Relaxed structures from a DFT study of the gas-phase reaction Al(CH3CH(CH3)O)(CH3)2 + cyclo[NHSiH2NHSiH2] → Al(NHSiH2NHSiH2CH3)(CH3CH(CH3)O)(CH3); second reactant: a molecular model of a silazane ring of two Si, surface modeled: silicon nitride

They can include metastable forms and fragments. Learned potentials proposed many of the starting structures.

A free molecule (1 Al, 5 C, 19 H, 2 N, 1 O and 2 Si atoms, singlet), relaxed in ωB97X-D3(BJ):
30
pbc="F F F"
Al 0.293 -0.948 -0.177
C -0.521 -2.43 -1.156
H -0.81 -2.145 -2.182
H -1.404 -2.864 -0.658
H 0.214 -3.249 -1.254
C 3.413 0.531 -0.472
H 4.209 1.29 -0.392
H 3.255 0.085 0.524
H 3.755 -0.259 -1.157
C 2.11 1.143 -0.987
H 2.316 1.609 -1.97
C 1.601 2.24 -0.05
H 0.656 2.662 -0.431
H 2.327 3.065 0.036
H 1.435 1.837 0.964
O 1.135 0.152 -1.192
C -3.284 0.04 -1.212
H -3.122 1.09 -1.504
H -4.347 -0.197 -1.377
H -2.677 -0.599 -1.87
Si -2.825 -0.227 0.567
H -3.668 0.619 1.455
H -2.953 -1.64 0.992
N -1.128 0.204 0.811
H -0.941 1.167 0.543
Si -0.299 -0.261 2.339
H 0.128 0.984 3.036
H -1.301 -0.933 3.212
N 0.86 -1.2 1.57
H 1.572 -1.767 1.994
